Relaxed surfaces of BSF7 (Cmc21)

Miller indices refer to the conventional cell with roughly a = 6.0 Å, b = 10.0 Å, c = 8.8 Å. A slab's termination, or an adsorbate's site, needn't be the most stable one. Unless it was free, the lattice is the bulk crystal's, which may come from another functional.

A (001) slab (4 B, 28 F and 4 S atoms), relaxed in r2SCAN+rVV10 with the first 18 atoms held:
36
Lattice="5.8485 0 0 -2.7553 5.1588 0 0 0 28.8261" pbc="T T F"
F 2.098 0.073 11.197
F 4.017 3.274 11.197
F 0.455 3.234 11.253
B -0.692 3.922 11.72
S 2.265 2.149 12.406
F 3.443 1.442 13.089
F -0.711 3.933 13.091
F 1.148 1.493 13.232
F 2.317 3.443 13.232
F -0.924 1.885 15.594
F 0.995 5.086 15.594
F 2.638 1.925 15.65
B 3.785 1.237 16.117
S 0.828 3.01 16.803
F 3.804 1.226 17.488
F -0.35 3.717 17.486
F 0.776 1.716 17.629
F 1.945 3.665 17.629
F -0.98 1.92 6.829
F 0.938 5.119 6.829
F 2.585 1.957 6.852
B 3.722 1.275 7.332
S 0.802 3.026 7.948
F 3.73 1.271 8.714
F -0.362 3.724 8.679
F 0.76 1.727 8.781
F 1.927 3.675 8.781
F 2.128 0.056 20.046
F 4.046 3.256 20.046
F 0.482 3.218 20.081
B -0.662 3.904 20.554
S 2.27 2.146 21.167
F 3.42 1.456 21.931
F -0.672 3.91 21.932
F 1.136 1.502 21.991
F 2.303 3.449 21.991

A (110) slab (6 B, 42 F and 6 S atoms), relaxed in r2SCAN+rVV10:
54
Lattice="5.8485 0 0 0 8.7941 0 0 0 29.2218" pbc="T T F"
F 0.486 3.935 6.993
F 4.075 1.235 8.053
F 0.497 1.253 8.18
B 0.159 4.44 8.215
F 0.091 5.818 8.251
F 4.742 3.89 8.635
F 2.939 5.799 8.676
S 5.174 0.564 8.891
F 1.104 3.981 9.197
F 3.294 8.332 9.928
S 3.101 4.98 9.962
F 5.097 1.48 10.101
F 1.015 8.355 10.151
F 4.335 5.736 10.485
F 2.235 1.446 10.624
B 2.224 0.081 10.692
F 2.081 5.773 10.802
F 2.346 8.409 12.006
F 3.442 3.832 12.131
F 3.813 5.796 13.262
F 1.272 1.63 13.416
B 3.782 4.427 13.355
F 3.542 1.427 13.616
F 0.893 5.911 13.732
F 5.038 3.919 13.766
S 2.283 0.746 14.164
F 2.819 4.029 14.322
F 0.274 8.426 14.9
S 0.81 5.143 15.057
F 2.2 1.514 15.49
F 3.904 8.316 15.456
F 5.399 5.824 15.606
F 1.821 6.027 15.806
B 5.16 0.03 15.867
F 5.129 1.399 15.959
F 5.5 8.229 17.091
F 0.747 4.012 17.216
F 1.013 1.376 18.42
B 0.87 4.478 18.53
F 0.859 5.844 18.598
F 4.607 1.339 18.737
F 2.078 3.958 19.07
F 3.845 5.877 19.121
S 5.841 0.583 19.26
F 5.648 3.935 19.294
F 1.989 8.378 20.025
S 3.767 4.961 20.331
F 0.155 1.402 20.546
F 4.2 8.287 20.587
B 2.934 0.043 21.007
F 3.002 1.421 20.971
F 2.596 5.65 21.042
F 4.867 5.632 21.169
F 2.607 8.332 22.229

A (130) slab (8 B, 56 F and 8 S atoms), relaxed in r2SCAN+rVV10 with the first 36 atoms held:
72
Lattice="8.7941 0 0 0 10.3231 0 0 0 26.2425" pbc="T T F"
F 1.513 6.787 10.562
F 8.273 3.404 10.674
F 3.875 0.05 10.832
F 5.769 1.35 10.821
B 4.398 1.36 10.84
F 5.91 6.998 10.94
S 5.084 8.293 10.931
F 1.37 1.554 11.188
F 8.329 8.504 11.311
F 3.932 2.01 12.009
F 5.767 8.96 12.131
S 0.687 2.222 12.389
F 1.513 3.517 12.38
F 8.273 0.141 12.488
B 0.001 9.154 12.48
F 1.372 9.165 12.499
F 3.875 7.111 12.645
F 5.91 3.727 12.758
F 1.513 1.53 13.484
F 8.273 8.47 13.597
F 5.769 6.416 13.743
F 3.875 5.116 13.754
B 4.398 6.426 13.762
F 5.91 1.741 13.863
S 5.084 3.036 13.854
F 1.37 6.62 14.111
F 8.329 3.247 14.234
F 3.932 7.076 14.931
F 5.767 3.703 15.054
S 0.687 7.287 15.312
F 1.513 8.583 15.302
B 0.001 3.897 15.403
F 1.372 3.908 15.422
F 8.273 5.207 15.411
F 3.875 1.853 15.568
F 5.91 8.793 15.681
F 4.059 7.204 6.816
F 5.965 4.022 7.017
F 3.999 5.27 8.045
B 4.505 6.632 7.964
F 5.946 2.02 8.061
S 5.115 3.321 8.084
F 5.875 6.605 8.091
F 1.303 6.68 8.258
F 8.338 3.562 8.393
F 3.942 7.302 9.098
F 5.745 3.926 9.327
F 1.424 8.695 9.314
S 0.64 7.366 9.458
B 0.028 4.086 9.56
F 1.396 4.11 9.628
F 3.886 2.052 9.719
F 8.329 5.462 9.683
F 5.916 8.991 9.842
F 1.519 6.589 16.401
F 8.283 3.205 16.523
F 5.793 1.147 16.615
F 3.932 10.118 16.559
B 4.425 1.171 16.683
S 5.038 8.214 16.785
F 1.348 1.332 16.915
F 5.821 6.886 16.928
F 8.339 8.279 17.144
F 3.941 1.695 17.85
F 5.7 8.9 17.985
S 0.718 1.937 18.159
F 1.549 3.238 18.182
F 1.478 8.975 18.151
F 8.396 10.311 18.198
B 0.108 8.948 18.278
F 1.568 1.235 19.226
F 8.456 8.377 19.426

A (010) slab (6 B, 42 F and 6 S atoms), relaxed in r2SCAN+rVV10:
54
Lattice="6.0151 0 0 0 8.7941 0 0 0 28.2148" pbc="T T F"
F 1.131 5.948 6.914
F 4.884 5.948 6.914
S 0 5.121 7.545
F 0 8.33 7.696
F 1.862 3.95 8.38
F 4.153 3.95 8.38
F 0 5.753 8.922
B 0 0.012 8.991
F 0 1.385 9.055
B 3.008 4.446 9.059
F 3.008 5.814 9.074
F 3.008 1.36 9.268
F 1.144 8.284 9.676
F 4.871 8.284 9.676
F 3.008 3.922 10.359
S 3.008 0.638 10.619
F 1.873 1.455 11.263
F 4.142 1.455 11.263
F 1.871 5.877 11.901
F 4.144 5.877 11.901
S 3.008 5.056 12.531
F 3.008 8.29 12.786
F 1.142 3.871 13.449
F 4.873 3.871 13.449
F 3.008 5.746 13.897
F 3.008 1.358 14.115
B 0 4.384 14.107
F 0 5.755 14.099
B 3.008 8.781 14.108
F 0 1.349 14.317
F 1.866 8.268 14.766
F 4.149 8.268 14.766
F 0 3.893 15.429
S 0 0.659 15.684
F 1.137 1.48 16.314
F 4.878 1.48 16.314
F 1.135 5.852 16.952
F 4.88 5.852 16.952
S 0 5.035 17.596
F 0 8.319 17.856
F 1.864 3.887 18.539
F 4.152 3.887 18.539
F 0 5.757 18.947
F 0 1.416 19.14
B 0 0.049 19.156
B 3.008 4.409 19.224
F 3.008 5.782 19.16
F 3.008 1.356 19.293
F 1.145 8.347 19.835
F 4.87 8.347 19.835
F 3.008 3.933 20.519
S 3.008 0.724 20.67
F 1.877 1.551 21.301
F 4.138 1.551 21.301
